Relaxed structures: P63/mmc Cr2AlC(0001) on P-3m1 Ag2F(10-10)

12 cells of Cr2AlC(0001) on 5 of Ag2F(10-10), with [11-20] along [0001]; the film is strained by +1.2% and +1.2% in the plane and −1.0% along its normal. The learned potential PET-MAD placed the film on the substrate, for up to three pairs of terminations. DFT then relaxed up to 6 Å on each side of the interface, with the rest of the substrate held and the rest of the film rigid, and the same atoms of each slab alone.

The interface (50 Ag, 24 Al, 24 C, 48 Cr and 25 F atoms), relaxed in r2SCAN+rVV10:
171
Lattice="0 5.714 0 -14.849 0 0 0 0 38.4" pbc="T T F"
F -11.879 5.045 7.163
F -8.909 5.045 7.163
F -5.939 5.045 7.163
F -2.97 5.045 7.163
F 0 5.045 7.163
Ag -13.367 1.105 7.332
Ag -10.397 1.105 7.332
Ag -7.427 1.105 7.332
Ag -4.457 1.105 7.332
Ag -1.488 1.105 7.332
Ag -13.372 3.644 8.342
Ag -10.402 3.644 8.342
Ag -7.432 3.644 8.342
Ag -4.462 3.644 8.342
Ag -1.492 3.644 8.342
Ag -11.883 1.667 9.632
Ag -8.913 1.667 9.632
Ag -5.943 1.667 9.632
Ag -2.973 1.667 9.632
Ag -0.003 1.667 9.632
F -13.361 5.503 10.101
F -10.391 5.503 10.101
F -7.421 5.503 10.101
F -4.451 5.503 10.101
F -1.481 5.503 10.101
Ag -11.882 3.97 11.184
Ag -8.912 3.97 11.184
Ag -5.942 3.97 11.184
Ag -2.972 3.97 11.184
Ag -0.002 3.97 11.184
Ag -13.364 1.753 12.069
Ag -10.394 1.753 12.069
Ag -7.425 1.753 12.069
Ag -4.455 1.753 12.069
Ag -1.485 1.753 12.069
F -11.879 0 12.927
F -8.909 0 12.927
F -5.94 0 12.927
F -2.97 0 12.927
F 0 0 12.927
Ag -4.5 3.935 13.74
Ag -13.327 3.987 13.743
Ag -1.505 3.983 13.744
Ag -10.329 4.005 13.799
Ag -7.43 4.006 13.832
Ag -11.796 1.841 14.649
Ag -6.014 1.751 14.611
Ag -3.01 1.774 14.61
Ag -0.002 1.827 14.601
Ag -8.886 1.81 14.681
F -4.446 5.659 15.467
F -7.443 0.075 15.607
F -13.37 0.225 15.623
F -1.516 0.171 15.631
F -10.384 0.256 15.854
Ag -2.97 3.991 16.249
Ag -14.818 4.108 16.198
Ag -11.78 4.169 16.247
Ag -5.949 3.9 16.396
Ag -8.834 3.932 16.561
Ag -4.732 1.51 17.093
Ag -13.194 2.027 17.142
Ag -1.449 1.972 17.166
Ag -9.066 1.381 17.516
Ag -7.121 5.358 18.547
Ag -10.876 3.128 18.61
Ag -13.452 4.329 18.631
Ag -1.355 4.359 18.637
Ag -6.876 2.555 18.666
Ag -4.035 3.495 18.712
F -12.304 0.808 19.174
F -2.338 1.062 19.225
F -9.934 5.472 19.223
F -4.66 0.166 19.338
F -14.711 1.755 19.304
Al -7.335 1.052 20.839
Al -14.805 5.15 20.831
Al -2.408 0.928 20.931
Al -12.278 0.994 20.882
Al -14.779 2.4 20.897
Al -9.81 2.46 20.872
Al -4.979 2.474 20.893
Al -12.277 3.784 20.876
Al -2.514 3.809 20.902
Al -7.335 3.894 20.87
Al -9.801 5.287 20.919
Al -4.894 5.268 20.945
Cr -0.761 0.947 22.846
Cr -13.13 2.407 22.847
Cr -13.134 5.264 22.849
Cr -10.654 1.005 22.852
Cr -5.722 0.999 22.883
Cr -8.182 2.432 22.884
Cr -3.254 2.39 22.885
Cr -0.775 3.807 22.88
Cr -10.657 3.86 22.883
Cr -5.722 3.856 22.912
Cr -8.184 5.29 22.875
Cr -3.245 5.251 22.888
C -13.961 0.969 23.908
C -9.014 1 23.929
C -4.069 0.976 23.943
C -11.487 2.42 23.925
C -1.59 2.382 23.924
C -13.964 3.828 23.916
C -9.014 3.858 23.936
C -1.587 5.248 23.929
C -11.491 5.28 23.919
C -6.541 5.287 23.949
C -6.542 2.424 23.953
C -4.067 3.833 23.953
Cr -12.314 0.986 24.97
Cr -7.37 0.994 24.994
Cr -2.407 0.968 24.986
Cr -14.785 2.393 24.972
Cr -9.842 2.421 24.984
Cr -4.891 2.409 25
Cr -12.319 3.842 24.975
Cr -2.413 3.822 24.99
Cr -7.374 3.855 24.997
Cr -14.784 5.256 24.972
Cr -9.842 5.287 24.984
Cr -4.889 5.274 25.002
Al -10.666 0.983 27.053
Al -5.717 0.983 27.053
Al -0.767 0.983 27.053
Al -13.141 2.412 27.053
Al -8.192 2.412 27.053
Al -3.242 2.412 27.053
Al -10.666 3.84 27.053
Al -5.717 3.84 27.053
Al -0.767 3.84 27.053
Al -13.141 5.269 27.053
Al -8.192 5.269 27.053
Al -3.242 5.269 27.053
Cr -12.314 0.985 29.141
Cr -7.364 0.985 29.141
Cr -2.415 0.985 29.141
Cr -14.789 2.414 29.141
Cr -9.839 2.414 29.141
Cr -4.89 2.414 29.141
Cr -12.314 3.842 29.141
Cr -7.364 3.842 29.141
Cr -2.415 3.842 29.141
Cr -14.789 5.271 29.141
Cr -9.839 5.271 29.141
Cr -4.89 5.271 29.141
C -13.966 0.984 30.224
C -9.016 0.984 30.224
C -4.067 0.984 30.224
C -11.491 2.413 30.224
C -6.542 2.413 30.224
C -1.592 2.413 30.224
C -13.966 3.841 30.224
C -9.016 3.841 30.224
C -4.067 3.841 30.224
C -11.491 5.27 30.224
C -6.542 5.27 30.224
C -1.592 5.27 30.224
Cr -10.665 0.983 31.211
Cr -5.716 0.983 31.211
Cr -0.766 0.983 31.211
Cr -13.14 2.412 31.211
Cr -8.19 2.412 31.211
Cr -3.241 2.412 31.211
Cr -10.665 3.84 31.211
Cr -5.716 3.84 31.211
Cr -0.766 3.84 31.211
Cr -13.14 5.269 31.211
Cr -8.19 5.269 31.211
Cr -3.241 5.269 31.211

The strained slab of P63/mmc Cr2AlC(0001) alone (24 Al, 24 C and 48 Cr atoms), relaxed in r2SCAN+rVV10:
96
Lattice="0 5.714 0 -14.849 0 0 0 0 24" pbc="T T F"
Al -12.31 0.979 6.868
Al -7.36 0.986 6.865
Al -2.407 0.982 6.866
Al -14.784 2.406 6.867
Al -9.836 2.399 6.867
Al -4.883 2.397 6.866
Al -12.312 3.836 6.867
Al -7.359 3.843 6.866
Al -2.407 3.839 6.866
Al -14.782 5.262 6.868
Al -9.836 5.257 6.867
Al -4.883 5.254 6.865
Cr -10.663 0.976 8.924
Cr -5.713 0.976 8.922
Cr -0.762 0.977 8.924
Cr -13.138 2.406 8.925
Cr -8.188 2.407 8.922
Cr -3.237 2.406 8.923
Cr -10.663 3.833 8.924
Cr -5.712 3.833 8.922
Cr -0.762 3.834 8.924
Cr -13.137 5.263 8.925
Cr -8.188 5.264 8.923
Cr -3.237 5.263 8.923
C -13.962 0.977 9.981
C -9.012 0.977 9.979
C -4.063 0.977 9.979
C -11.487 2.405 9.98
C -6.538 2.405 9.979
C -1.588 2.406 9.98
C -13.962 3.834 9.981
C -9.012 3.834 9.979
C -4.063 3.834 9.979
C -11.487 5.262 9.981
C -6.538 5.262 9.979
C -1.588 5.263 9.98
Cr -12.312 0.977 11.035
Cr -7.362 0.978 11.034
Cr -2.413 0.978 11.034
Cr -14.787 2.405 11.035
Cr -9.837 2.405 11.034
Cr -4.888 2.405 11.034
Cr -12.312 3.834 11.035
Cr -7.362 3.834 11.034
Cr -2.413 3.835 11.034
Cr -14.787 5.262 11.035
Cr -9.837 5.262 11.034
Cr -4.888 5.262 11.034
Al -10.664 0.977 13.103
Al -5.714 0.977 13.103
Al -0.764 0.977 13.103
Al -13.139 2.405 13.103
Al -8.189 2.405 13.103
Al -3.239 2.405 13.103
Al -10.664 3.834 13.103
Al -5.714 3.834 13.103
Al -0.764 3.834 13.103
Al -13.139 5.262 13.103
Al -8.189 5.262 13.103
Al -3.239 5.262 13.103
Cr -12.311 0.979 15.191
Cr -7.362 0.979 15.191
Cr -2.412 0.979 15.191
Cr -14.786 2.407 15.191
Cr -9.836 2.407 15.191
Cr -4.887 2.407 15.191
Cr -12.311 3.836 15.191
Cr -7.362 3.836 15.191
Cr -2.412 3.836 15.191
Cr -14.786 5.264 15.191
Cr -9.836 5.264 15.191
Cr -4.887 5.264 15.191
C -13.963 0.978 16.274
C -9.014 0.978 16.274
C -4.064 0.978 16.274
C -11.488 2.406 16.274
C -6.539 2.406 16.274
C -1.589 2.406 16.274
C -13.963 3.835 16.274
C -9.014 3.835 16.274
C -4.064 3.835 16.274
C -11.488 5.263 16.274
C -6.539 5.263 16.274
C -1.589 5.263 16.274
Cr -10.662 0.977 17.261
Cr -5.713 0.977 17.261
Cr -0.763 0.977 17.261
Cr -13.137 2.405 17.261
Cr -8.187 2.405 17.261
Cr -3.238 2.405 17.261
Cr -10.662 3.834 17.261
Cr -5.713 3.834 17.261
Cr -0.763 3.834 17.261
Cr -13.137 5.262 17.261
Cr -8.187 5.262 17.261
Cr -3.238 5.262 17.261

The interface (50 Ag, 24 Al, 24 C, 48 Cr and 25 F atoms), relaxed in r2SCAN+rVV10:
171
Lattice="0 5.714 0 -14.849 0 0 0 0 38.4" pbc="T T F"
F -11.879 5.045 7.114
F -8.909 5.045 7.114
F -5.939 5.045 7.114
F -2.97 5.045 7.114
F 0 5.045 7.114
Ag -13.367 1.105 7.282
Ag -10.397 1.105 7.282
Ag -7.427 1.105 7.282
Ag -4.457 1.105 7.282
Ag -1.488 1.105 7.282
Ag -13.372 3.644 8.292
Ag -10.402 3.644 8.292
Ag -7.432 3.644 8.292
Ag -4.462 3.644 8.292
Ag -1.492 3.644 8.292
Ag -11.883 1.667 9.582
Ag -8.913 1.667 9.582
Ag -5.943 1.667 9.582
Ag -2.973 1.667 9.582
Ag -0.003 1.667 9.582
F -13.361 5.503 10.052
F -10.391 5.503 10.052
F -7.421 5.503 10.052
F -4.451 5.503 10.052
F -1.481 5.503 10.052
Ag -11.882 3.97 11.135
Ag -8.912 3.97 11.135
Ag -5.942 3.97 11.135
Ag -2.972 3.97 11.135
Ag -0.002 3.97 11.135
Ag -13.364 1.753 12.02
Ag -10.394 1.753 12.02
Ag -7.425 1.753 12.02
Ag -4.455 1.753 12.02
Ag -1.485 1.753 12.02
F -11.879 0 12.877
F -8.909 0 12.877
F -5.94 0 12.877
F -2.97 0 12.877
F 0 0 12.877
Ag -1.446 3.948 13.725
Ag -10.453 3.96 13.729
Ag -7.472 3.976 13.665
Ag -4.435 3.984 13.68
Ag -13.379 3.994 13.771
Ag -8.953 1.796 14.548
Ag -5.949 1.804 14.539
Ag -2.967 1.792 14.554
Ag -14.784 1.773 14.659
Ag -11.949 1.783 14.652
F -10.476 0.051 15.503
F -7.502 0.094 15.49
F -1.407 0.068 15.496
F -4.429 0.116 15.559
Ag -5.997 4.091 16.1
Ag -8.979 4.035 16.245
Ag -2.938 4.059 16.216
Ag -14.8 3.999 16.325
Ag -12.01 4.018 16.323
F -13.325 0.741 16.481
Ag -10.399 1.811 17.067
Ag -1.562 1.807 17.066
Ag -7.418 1.883 17.065
Ag -4.549 1.993 17.09
Ag -13.446 2.517 18.365
Ag -7.359 4.166 18.55
Ag -4.572 4.359 18.492
Ag -13.435 5.271 18.487
Ag -10.355 4.026 18.656
Ag -1.634 4.004 18.673
F -8.664 1.008 18.884
F -3.517 1.012 18.91
F -11.152 1.047 19.197
F -0.998 1.033 19.245
F -6.095 1.139 19.167
Cr -6.098 2.413 20.735
Cr -13.575 3.921 20.748
Cr -6.096 5.468 20.721
Cr -8.579 1.064 20.773
Cr -3.575 1.062 20.8
Cr -11.082 2.384 20.773
Cr -1.127 2.376 20.816
Cr -8.63 3.929 20.799
Cr -3.571 3.921 20.813
Cr -11.088 5.477 20.783
Cr -1.126 5.475 20.826
Cr -13.52 1.075 20.872
C -7.751 2.497 21.737
C -10.287 3.929 21.722
C -5.296 3.934 21.665
C -0.349 3.925 21.736
C -7.751 5.361 21.743
C -10.186 1.074 21.849
C -5.216 1.079 21.814
C -12.701 2.514 21.798
C -2.781 2.482 21.804
C -12.707 5.341 21.799
C -2.786 5.357 21.804
C -0.265 1.074 21.929
Cr -6.918 1.078 22.834
Cr -9.399 2.523 22.842
Cr -4.459 2.527 22.831
Cr -11.882 3.928 22.817
Cr -6.921 3.933 22.778
Cr -1.967 3.922 22.848
Cr -9.403 5.335 22.842
Cr -4.465 5.331 22.83
Cr -11.879 1.075 22.897
Cr -1.974 1.067 22.908
Cr -14.342 2.538 22.893
Cr -14.343 5.317 22.889
Al -13.53 1.071 24.942
Al -8.578 1.073 24.915
Al -3.653 1.072 24.927
Al -11.042 2.514 24.929
Al -6.105 2.513 24.912
Al -1.154 2.513 24.943
Al -8.557 3.93 24.923
Al -3.626 3.93 24.929
Al -11.042 5.344 24.93
Al -6.106 5.348 24.912
Al -1.153 5.339 24.943
Al -13.502 3.929 24.953
Cr -11.876 1.072 26.995
Cr -6.926 1.072 26.995
Cr -1.976 1.072 26.995
Cr -14.35 2.5 26.995
Cr -9.401 2.5 26.995
Cr -4.451 2.5 26.995
Cr -11.876 3.929 26.995
Cr -6.926 3.929 26.995
Cr -1.976 3.929 26.995
Cr -14.35 5.357 26.995
Cr -9.401 5.357 26.995
Cr -4.451 5.357 26.995
C -10.227 1.072 28.065
C -5.278 1.072 28.065
C -0.328 1.072 28.065
C -12.702 2.501 28.065
C -7.753 2.501 28.065
C -2.803 2.501 28.065
C -10.227 3.929 28.065
C -5.278 3.929 28.065
C -0.328 3.929 28.065
C -12.702 5.358 28.065
C -7.753 5.358 28.065
C -2.803 5.358 28.065
Cr -13.527 1.072 29.109
Cr -8.577 1.072 29.109
Cr -3.628 1.072 29.109
Cr -11.052 2.5 29.109
Cr -6.103 2.5 29.109
Cr -1.153 2.5 29.109
Cr -13.527 3.929 29.109
Cr -8.577 3.929 29.109
Cr -3.628 3.929 29.109
Cr -11.052 5.357 29.109
Cr -6.103 5.357 29.109
Cr -1.153 5.357 29.109
Al -11.874 1.074 31.268
Al -6.925 1.074 31.268
Al -1.975 1.074 31.268
Al -14.349 2.502 31.268
Al -9.399 2.502 31.268
Al -4.45 2.502 31.268
Al -11.874 3.931 31.268
Al -6.925 3.931 31.268
Al -1.975 3.931 31.268
Al -14.349 5.359 31.268
Al -9.399 5.359 31.268
Al -4.45 5.359 31.268

The strained slab of P63/mmc Cr2AlC(0001) alone (24 Al, 24 C and 48 Cr atoms), relaxed in r2SCAN+rVV10:
96
Lattice="0 5.714 0 -14.849 0 0 0 0 24" pbc="T T F"
Cr -13.575 1.073 6.774
Cr -8.626 1.073 6.774
Cr -3.676 1.073 6.774
Cr -11.101 2.501 6.774
Cr -6.151 2.502 6.774
Cr -1.201 2.502 6.774
Cr -13.575 3.93 6.774
Cr -8.625 3.93 6.774
Cr -3.676 3.93 6.774
Cr -11.101 5.359 6.774
Cr -6.151 5.358 6.774
Cr -1.201 5.358 6.774
C -10.275 1.073 7.766
C -5.326 1.073 7.765
C -0.376 1.073 7.766
C -12.75 2.502 7.766
C -7.8 2.502 7.766
C -2.851 2.502 7.766
C -10.275 3.93 7.765
C -5.325 3.93 7.766
C -0.376 3.93 7.766
C -12.75 5.359 7.766
C -7.8 5.359 7.766
C -2.851 5.359 7.766
Cr -11.925 1.073 8.843
Cr -6.976 1.073 8.843
Cr -2.026 1.073 8.843
Cr -14.4 2.501 8.843
Cr -9.451 2.501 8.843
Cr -4.501 2.501 8.843
Cr -11.925 3.93 8.843
Cr -6.976 3.93 8.843
Cr -2.026 3.93 8.844
Cr -14.4 5.359 8.843
Cr -9.45 5.358 8.843
Cr -4.501 5.359 8.843
Al -13.574 1.071 10.918
Al -8.625 1.071 10.918
Al -3.675 1.071 10.918
Al -11.1 2.5 10.918
Al -6.15 2.499 10.918
Al -1.2 2.499 10.918
Al -13.574 3.928 10.918
Al -8.625 3.928 10.918
Al -3.675 3.928 10.918
Al -11.099 5.357 10.918
Al -6.15 5.357 10.918
Al -1.2 5.357 10.918
Cr -11.925 1.069 12.987
Cr -6.975 1.069 12.987
Cr -2.026 1.069 12.987
Cr -14.4 2.498 12.987
Cr -9.45 2.498 12.987
Cr -4.5 2.498 12.987
Cr -11.925 3.926 12.987
Cr -6.975 3.926 12.987
Cr -2.026 3.926 12.987
Cr -14.4 5.355 12.987
Cr -9.45 5.355 12.987
Cr -4.5 5.355 12.987
C -10.277 1.069 14.057
C -5.327 1.069 14.057
C -0.377 1.069 14.057
C -12.752 2.498 14.057
C -7.802 2.498 14.057
C -2.852 2.498 14.057
C -10.277 3.927 14.057
C -5.327 3.927 14.057
C -0.377 3.927 14.057
C -12.752 5.355 14.057
C -7.802 5.355 14.057
C -2.852 5.355 14.057
Cr -13.577 1.069 15.101
Cr -8.627 1.069 15.101
Cr -3.677 1.069 15.101
Cr -11.102 2.498 15.101
Cr -6.152 2.498 15.101
Cr -1.202 2.498 15.101
Cr -13.577 3.926 15.101
Cr -8.627 3.926 15.101
Cr -3.677 3.926 15.101
Cr -11.102 5.355 15.101
Cr -6.152 5.355 15.101
Cr -1.202 5.355 15.101
Al -11.924 1.071 17.261
Al -6.974 1.071 17.261
Al -2.024 1.071 17.261
Al -14.399 2.499 17.261
Al -9.449 2.499 17.261
Al -4.499 2.499 17.261
Al -11.924 3.928 17.261
Al -6.974 3.928 17.261
Al -2.024 3.928 17.261
Al -14.399 5.356 17.261
Al -9.449 5.356 17.261
Al -4.499 5.356 17.261
